Relaxed structures from a DFT study of Si on As's site at the Ga core of the 30° Shockley partial in GaAs (F-43m)

They can include metastable forms and reference structures, such as a clean host or a free molecule. Learned potentials proposed many of the starting structures, and made any amorphous part.

The defect in the dipole's cell (As287Ga288Si, charge -1), relaxed in r2SCAN:
576
Lattice="21.4436 -19.6645 0.9696 20.3312 19.6645 -0.8532 0 0 16.0337" pbc="T T T"
As 12.495 9.411 -0.362
Ga 28.724 10.222 -0.287
As 17.197 6.133 -0.183
As 24.153 6.12 -0.153
Ga 19.518 6.943 -0.151
Ga 26.461 6.933 -0.207
As 19.49 9.395 -0.163
As 26.427 9.386 -0.21
Ga 14.832 10.217 -0.23
Ga 21.806 10.208 -0.158
As 14.859 12.672 -0.203
Ga 24.114 13.477 -0.15
As 21.914 2.85 -0.072
Ga 17.262 3.683 -0.118
Ga 24.221 3.667 -0.099
As 21.805 12.662 -0.122
Ga 17.187 13.492 -0.13
As 24.137 15.932 -0.076
Ga 22.026 0.398 0.045
As 17.252 15.946 -0.047
Ga 19.58 16.778 -0.018
As 12.969 -0.455 0.141
Ga 15.214 0.416 0.052
Ga 26.862 -2.859 0.232
Ga 12.987 -2.917 0.288
As 31.649 -3.577 0.385
Ga 10.729 -6.306 0.47
Ga 31.627 -6.056 0.488
As 10.757 -3.895 0.476
As 8.392 -7.007 0.596
Ga 6.099 -2.9 0.72
Ga 34.014 -2.796 0.851
As 6.141 -0.425 0.86
Ga 3.902 0.443 0.966
As 41.234 -0.425 1.103
Ga 38.94 0.404 1.152
As 4.219 2.886 1.203
As 34.177 -0.358 1.283
Ga 6.579 3.69 1.266
As 6.636 6.147 1.368
Ga 34.496 3.737 1.495
As 34.525 6.183 1.535
Ga 8.981 6.935 1.556
Ga 11.33 10.262 1.615
As 11.427 2.812 1.682
As 32.193 2.988 1.67
As 13.69 6.133 1.721
Ga 29.911 6.994 1.671
As 29.891 9.435 1.694
As 9.584 -0.62 1.764
Ga 13.743 3.678 1.797
Ga 27.685 3.674 1.848
As 27.623 6.132 1.79
Ga 16.02 6.947 1.807
As 16.003 9.4 1.787
As 22.962 9.388 1.842
Ga 18.328 10.215 1.839
Ga 25.272 10.2 1.803
As 25.263 12.652 1.835
As 18.434 2.857 1.91
As 25.384 2.854 1.91
Ga 20.747 3.671 1.92
As 20.681 6.123 1.861
Ga 22.995 6.935 1.852
As 18.341 12.67 1.876
Ga 20.66 13.488 1.894
As 23.217 -0.421 2.048
As 30.045 -0.408 1.952
Ga 25.519 0.4 2.01
As 20.711 15.943 1.978
Ga 23.025 16.775 1.959
As 16.277 -0.414 2.113
Ga 11.766 0.398 2.075
Ga 18.575 0.408 2.068
As 18.729 -16.793 2.207
Ga 21.036 -15.961 2.175
As 21.042 -3.686 2.19
Ga 16.408 -2.867 2.216
Ga 23.355 -2.872 2.191
As 21.104 -13.504 2.251
Ga 16.495 -12.675 2.31
Ga 23.422 -12.685 2.261
As 16.5 -10.222 2.335
As 23.448 -10.228 2.289
Ga 18.808 -9.408 2.29
Ga 25.773 -9.412 2.331
As 18.787 -6.954 2.274
As 25.767 -6.956 2.305
Ga 21.099 -6.139 2.257
As 14.115 -3.703 2.307
As 28.054 -3.677 2.281
Ga 30.379 -2.82 2.313
Ga 14.155 -6.158 2.352
Ga 28.094 -6.132 2.375
Ga 9.556 -3.009 2.408
Ga 32.183 0.642 2.372
As 30.45 -10.254 2.482
Ga 11.876 -9.443 2.466
As 11.861 -6.998 2.496
As 32.795 -6.928 2.532
Ga 7.233 -6.201 2.614
As 7.251 -3.755 2.669
Ga 7.495 0.417 2.746
Ga 35.14 -6.144 2.757
As 35.192 -3.69 2.841
Ga 37.548 -2.888 2.938
As 2.838 -0.425 2.978
Ga 0.552 0.419 3.038
As 37.795 -0.435 3.145
Ga 35.506 0.356 3.245
As 7.796 2.83 3.259
As 35.616 2.851 3.46
Ga 10.169 3.591 3.607
As 10.164 6.076 3.593
Ga 33.38 6.984 3.559
As 12.495 9.41 3.648
Ga 31.091 3.84 3.685
As 31.051 6.258 3.678
Ga 12.493 6.936 3.699
Ga 28.737 10.223 3.718
As 14.927 2.856 3.845
As 28.844 2.858 3.841
As 17.192 6.124 3.827
Ga 26.467 6.945 3.799
As 19.491 9.393 3.845
As 26.433 9.397 3.797
Ga 14.829 10.224 3.778
As 14.848 12.685 3.808
As 21.918 2.853 3.934
Ga 17.255 3.672 3.894
Ga 24.223 3.669 3.908
As 24.16 6.123 3.854
Ga 19.514 6.939 3.859
Ga 21.809 10.21 3.851
As 21.818 12.666 3.885
Ga 17.18 13.491 3.883
Ga 24.131 13.487 3.857
As 24.182 15.946 3.93
Ga 22.06 0.402 4.042
Ga 28.919 0.376 3.979
As 17.234 15.946 3.976
Ga 19.561 16.775 3.996
As 19.765 -0.418 4.063
As 26.629 -0.422 4.057
Ga 15.056 0.412 4.087
As 22.183 -16.783 4.173
Ga 17.576 -15.971 4.229
Ga 24.51 -15.952 4.184
As 17.576 -3.69 4.217
As 24.531 -3.692 4.219
Ga 19.878 -2.87 4.184
As 12.732 -0.434 4.198
As 17.637 -13.509 4.298
As 24.583 -13.497 4.268
Ga 19.945 -12.687 4.263
Ga 26.914 -12.682 4.331
As 19.963 -10.228 4.292
As 26.95 -10.221 4.35
Ga 22.279 -9.412 4.289
As 15.326 -6.965 4.34
As 22.264 -6.956 4.27
Ga 17.629 -6.143 4.279
Ga 24.586 -6.145 4.294
Ga 12.94 -2.883 4.3
Ga 26.852 -2.866 4.251
As 13.048 -10.243 4.438
Ga 15.348 -9.415 4.351
As 29.3 -6.93 4.407
As 31.662 -3.58 4.397
Ga 29.285 -9.402 4.459
Ga 10.67 -6.141 4.487
Ga 31.633 -6.06 4.498
As 10.636 -3.661 4.5
As 8.383 -6.992 4.603
Ga 6.169 -2.901 4.722
As 6.421 -0.437 4.817
Ga 34.046 -2.842 4.854
Ga 4.095 0.417 4.938
Ga 32.26 0.646 4.856
As 41.155 -0.424 5.129
Ga 38.862 0.41 5.204
As 4.249 2.874 5.202
As 34.385 -0.431 5.281
Ga 6.595 3.68 5.26
As 6.646 6.141 5.364
Ga 34.515 3.745 5.487
As 34.533 6.19 5.544
As 32.23 2.973 5.638
Ga 8.986 6.935 5.557
Ga 11.329 10.263 5.624
As 11.385 2.788 5.713
As 13.677 6.116 5.734
Ga 29.905 7.003 5.708
As 29.889 9.441 5.713
Ga 13.723 3.653 5.815
Ga 27.677 3.677 5.829
As 27.618 6.135 5.798
Ga 16.011 6.937 5.814
As 15.999 9.394 5.791
Ga 18.326 10.21 5.846
Ga 25.27 10.196 5.813
As 25.258 12.646 5.85
As 30.246 -0.352 5.95
As 18.439 2.857 5.916
As 25.377 2.854 5.919
Ga 20.751 3.671 5.927
As 20.683 6.123 5.869
Ga 22.996 6.933 5.858
As 22.961 9.386 5.851
As 18.343 12.665 5.88
Ga 20.662 13.487 5.897
Ga 18.593 0.408 6.04
Ga 25.484 0.399 6.047
As 20.717 15.943 5.976
Ga 23.032 16.781 5.952
As 16.301 -0.42 6.06
As 23.192 -0.424 6.074
As 18.714 -16.789 6.222
Ga 21.028 -15.959 6.188
As 21.038 -3.687 6.204
Ga 16.41 -2.872 6.209
Ga 23.351 -2.874 6.203
As 21.099 -13.501 6.261
Ga 16.502 -12.671 6.319
Ga 23.417 -12.677 6.271
As 16.502 -10.219 6.348
As 23.449 -10.221 6.297
Ga 18.809 -9.407 6.302
Ga 25.775 -9.405 6.342
As 18.785 -6.953 6.287
As 25.775 -6.947 6.313
Ga 14.16 -6.162 6.346
Ga 21.097 -6.14 6.268
As 14.118 -3.709 6.285
As 28.077 -3.658 6.287
Ga 30.408 -2.785 6.323
Ga 11.625 0.387 6.272
Ga 11.876 -9.445 6.44
As 11.864 -7.003 6.436
Ga 28.106 -6.118 6.384
As 30.451 -10.255 6.489
As 32.791 -6.929 6.546
Ga 7.227 -6.213 6.633
Ga 9.523 -3.007 6.625
As 7.225 -3.772 6.716
Ga 35.133 -6.141 6.78
As 35.173 -3.685 6.884
As 2.876 -0.417 6.912
Ga 7.352 0.437 6.948
Ga 37.524 -2.875 6.961
Ga 0.584 0.419 6.991
As 37.703 -0.415 7.204
As 9.517 -0.613 7.256
As 7.758 2.856 7.288
Ga 35.398 0.436 7.352
As 35.598 2.898 7.486
Ga 10.147 3.608 7.63
As 10.154 6.086 7.605
Ga 33.372 6.992 7.568
Ga 31.093 3.725 7.679
As 31.069 6.181 7.675
Ga 12.489 6.939 7.707
As 12.495 9.41 7.656
Ga 28.723 10.224 7.728
As 28.818 2.88 7.84
As 17.197 6.134 7.834
Ga 26.46 6.934 7.811
As 26.427 9.386 7.807
Ga 14.831 10.218 7.783
As 14.856 12.674 7.812
Ga 29.006 0.432 7.92
As 14.948 2.854 7.852
As 21.914 2.85 7.944
Ga 17.262 3.683 7.899
Ga 24.221 3.668 7.918
As 24.152 6.121 7.864
Ga 19.518 6.943 7.866
As 19.49 9.395 7.854
Ga 21.806 10.208 7.859
As 21.805 12.662 7.895
Ga 17.186 13.493 7.886
Ga 24.114 13.478 7.867
As 24.137 15.932 7.942
As 26.699 -0.41 8.032
As 17.247 15.946 7.976
Ga 19.577 16.778 7.998
As 19.722 -0.416 8.081
Ga 15.215 0.416 8.069
Ga 22.025 0.398 8.06
As 22.192 -16.784 8.172
Ga 24.518 -15.955 8.182
As 17.56 -3.685 8.228
As 24.54 -3.685 8.224
Ga 19.865 -2.868 8.194
As 12.97 -0.455 8.158
Ga 17.575 -15.965 8.25
As 17.636 -13.504 8.311
As 24.586 -13.5 8.268
Ga 19.945 -12.685 8.276
Ga 26.919 -12.693 8.333
As 19.966 -10.227 8.301
Ga 22.282 -9.41 8.299
As 22.27 -6.954 8.278
Ga 17.617 -6.14 8.289
Ga 24.59 -6.139 8.301
Ga 12.987 -2.916 8.304
Ga 26.862 -2.859 8.253
As 13.027 -10.22 8.446
As 26.95 -10.229 8.356
Ga 15.336 -9.413 8.361
As 15.311 -6.959 8.352
As 29.295 -6.934 8.417
As 31.646 -3.582 8.414
Ga 29.283 -9.406 8.466
Ga 10.73 -6.305 8.487
Ga 31.625 -6.06 8.513
As 10.757 -3.895 8.493
As 8.392 -7.006 8.612
Ga 6.099 -2.9 8.737
Ga 34.008 -2.792 8.891
As 6.141 -0.425 8.876
Ga 3.902 0.443 8.983
As 41.23 -0.424 9.112
Ga 38.936 0.406 9.181
As 4.218 2.886 9.221
As 34.166 -0.359 9.308
Ga 6.578 3.689 9.283
As 6.635 6.146 9.385
Ga 34.492 3.745 9.533
As 34.524 6.19 9.552
Ga 8.98 6.934 9.573
Ga 11.328 10.261 9.633
As 11.427 2.812 9.699
As 32.193 2.988 9.691
As 13.689 6.134 9.738
Ga 29.91 6.997 9.686
As 29.891 9.437 9.709
As 9.584 -0.62 9.782
Ga 13.743 3.678 9.814
As 27.623 6.132 9.806
Ga 16.019 6.949 9.823
As 16.001 9.404 9.803
Ga 25.272 10.2 9.821
As 18.434 2.857 9.927
As 25.383 2.854 9.926
Ga 20.747 3.671 9.937
Ga 27.684 3.674 9.866
As 20.681 6.123 9.879
Ga 22.995 6.935 9.869
As 22.962 9.388 9.859
Ga 18.326 10.217 9.856
As 18.338 12.672 9.893
As 25.263 12.653 9.852
Ga 20.657 13.489 9.91
As 30.048 -0.415 9.973
Ga 25.518 0.399 10.024
As 20.708 15.944 9.995
Ga 23.022 16.775 9.975
As 16.277 -0.414 10.13
As 23.216 -0.421 10.062
Ga 11.766 0.398 10.092
Ga 18.576 0.409 10.085
As 18.728 -16.791 10.229
Ga 21.035 -15.961 10.193
As 21.042 -3.686 10.206
Ga 16.409 -2.867 10.233
Ga 23.355 -2.872 10.207
As 21.104 -13.504 10.268
Ga 16.495 -12.672 10.331
Ga 23.422 -12.685 10.278
As 23.447 -10.229 10.305
Ga 18.808 -9.406 10.307
Ga 25.771 -9.414 10.348
As 18.787 -6.953 10.29
As 25.764 -6.958 10.321
Ga 21.099 -6.139 10.273
As 14.116 -3.703 10.323
As 28.05 -3.68 10.298
Ga 30.376 -2.828 10.347
As 16.501 -10.22 10.352
Ga 14.155 -6.158 10.369
Ga 28.091 -6.134 10.394
Ga 9.556 -3.009 10.425
Ga 32.172 0.653 10.446
As 30.448 -10.256 10.5
Ga 11.877 -9.442 10.484
As 11.861 -6.998 10.512
As 32.793 -6.932 10.552
Ga 7.234 -6.201 10.632
As 7.251 -3.756 10.686
Ga 35.136 -6.139 10.772
Ga 7.495 0.416 10.763
As 35.178 -3.696 10.875
Ga 37.529 -2.879 10.956
As 2.834 -0.424 10.992
Ga 0.546 0.417 11.053
As 37.782 -0.428 11.153
Ga 35.477 0.332 11.334
As 7.795 2.83 11.276
As 35.621 2.849 11.475
Ga 10.169 3.591 11.625
As 10.163 6.075 11.61
Ga 33.38 6.986 11.58
Ga 31.087 3.847 11.7
As 31.049 6.265 11.692
Ga 12.493 6.938 11.716
As 12.495 9.41 11.666
Ga 28.738 10.223 11.735
As 17.191 6.126 11.843
Ga 26.468 6.945 11.816
As 26.433 9.397 11.814
Ga 14.828 10.228 11.794
As 14.845 12.686 11.825
As 14.927 2.856 11.862
As 28.843 2.858 11.856
Ga 17.255 3.673 11.911
Ga 24.223 3.668 11.925
As 24.161 6.123 11.871
Ga 19.514 6.94 11.875
As 19.49 9.395 11.861
Ga 21.808 10.211 11.868
As 21.816 12.667 11.901
Ga 17.174 13.497 11.899
Ga 24.129 13.487 11.874
As 24.181 15.947 11.947
Ga 28.913 0.375 11.99
As 21.919 2.853 11.95
As 17.227 15.95 11.991
Ga 19.553 16.777 12.012
As 19.766 -0.418 12.08
As 26.623 -0.424 12.069
Ga 15.057 0.412 12.104
Ga 22.062 0.402 12.058
As 22.181 -16.784 12.191
Ga 24.507 -15.954 12.201
As 17.576 -3.689 12.234
As 24.529 -3.693 12.235
Ga 19.878 -2.869 12.201
As 12.733 -0.434 12.215
Ga 17.567 -15.964 12.25
As 17.64 -13.503 12.317
As 24.58 -13.499 12.285
Ga 19.946 -12.683 12.281
Ga 26.911 -12.685 12.348
As 19.964 -10.226 12.309
Ga 22.279 -9.411 12.306
As 22.264 -6.956 12.287
Ga 17.63 -6.142 12.296
Ga 24.584 -6.145 12.311
Ga 12.94 -2.883 12.316
Ga 26.848 -2.868 12.268
As 26.947 -10.225 12.367
Ga 15.348 -9.413 12.369
As 15.327 -6.963 12.357
As 29.294 -6.937 12.423
As 31.668 -3.59 12.41
As 13.049 -10.241 12.455
Ga 29.28 -9.406 12.476
Ga 10.671 -6.142 12.504
Ga 31.622 -6.057 12.514
As 10.637 -3.661 12.517
As 8.384 -6.993 12.62
Ga 6.168 -2.901 12.739
As 6.417 -0.437 12.834
Ga 34.042 -2.752 12.869
Ga 32.29 0.629 12.941
Ga 4.09 0.416 12.955
As 41.15 -0.423 13.145
Ga 38.852 0.4 13.219
As 4.247 2.874 13.219
Si 34.351 -0.421 13.296
Ga 6.594 3.679 13.277
As 6.646 6.14 13.381
Ga 34.516 3.737 13.503
As 32.221 2.98 13.645
As 34.533 6.186 13.561
Ga 8.985 6.935 13.574
Ga 11.329 10.267 13.641
As 11.385 2.788 13.73
Ga 29.907 7.002 13.725
As 29.889 9.441 13.731
Ga 13.723 3.654 13.832
Ga 27.676 3.678 13.843
As 13.677 6.116 13.751
As 27.619 6.136 13.815
Ga 16.011 6.939 13.831
As 15.998 9.396 13.808
Ga 25.271 10.196 13.83
As 18.439 2.857 13.933
As 25.377 2.853 13.936
Ga 20.752 3.671 13.943
As 20.683 6.123 13.885
Ga 22.996 6.933 13.874
As 22.961 9.386 13.867
Ga 18.325 10.212 13.862
As 25.257 12.646 13.866
As 18.341 12.667 13.895
Ga 20.66 13.488 13.913
As 30.226 -0.345 13.959
As 20.715 15.944 13.99
Ga 23.03 16.781 13.968
As 16.302 -0.42 14.077
As 23.192 -0.424 14.091
Ga 18.594 0.408 14.057
Ga 25.484 0.398 14.061
As 18.71 -16.794 14.237
Ga 21.02 -15.961 14.205
As 21.038 -3.687 14.221
Ga 16.41 -2.872 14.226
Ga 23.35 -2.874 14.22
As 21.098 -13.503 14.278
Ga 16.499 -12.67 14.336
Ga 23.416 -12.678 14.288
As 23.448 -10.222 14.314
Ga 18.809 -9.406 14.319
As 18.786 -6.952 14.305
As 25.773 -6.948 14.33
Ga 21.097 -6.14 14.286
As 14.118 -3.708 14.302
As 28.076 -3.658 14.302
Ga 30.406 -2.777 14.318
Ga 11.625 0.387 14.288
As 16.502 -10.218 14.365
Ga 25.774 -9.406 14.359
Ga 14.16 -6.162 14.363
Ga 28.103 -6.118 14.398
As 30.451 -10.256 14.505
Ga 11.877 -9.446 14.458
As 11.864 -7.003 14.454
As 32.792 -6.927 14.559
Ga 9.523 -3.007 14.642
Ga 7.227 -6.213 14.65
As 7.225 -3.773 14.732
Ga 35.135 -6.134 14.8
As 35.173 -3.687 14.882
As 2.873 -0.416 14.93
Ga 37.517 -2.866 14.979
Ga 0.579 0.418 15.007
Ga 7.35 0.437 14.964
As 37.702 -0.41 15.228
As 9.516 -0.613 15.272
Ga 35.366 0.408 15.279
As 7.757 2.856 15.304
As 35.6 2.877 15.499
Ga 10.147 3.608 15.647
As 10.155 6.086 15.621
Ga 33.374 6.99 15.582
Ga 31.094 3.725 15.683
As 31.07 6.18 15.695
Ga 12.489 6.94 15.724
Ga 28.997 0.434 15.925
As 14.948 2.854 15.868
As 28.817 2.882 15.856
As 19.723 -0.416 16.098
As 26.695 -0.411 16.052
As 22.19 -16.785 16.188
Ga 24.516 -15.955 16.198
As 17.56 -3.685 16.245
As 24.54 -3.685 16.242
Ga 19.865 -2.867 16.211
Ga 17.566 -15.969 16.263
As 17.636 -13.507 16.326
As 24.586 -13.5 16.284
Ga 19.943 -12.686 16.291
Ga 26.919 -12.692 16.349
As 19.966 -10.228 16.318
Ga 22.281 -9.41 16.316
As 22.27 -6.954 16.295
Ga 17.617 -6.14 16.307
Ga 24.59 -6.139 16.317
As 26.951 -10.229 16.373
Ga 15.336 -9.413 16.377
As 15.311 -6.959 16.369
As 29.296 -6.932 16.432
As 13.027 -10.222 16.464
Ga 29.284 -9.404 16.482
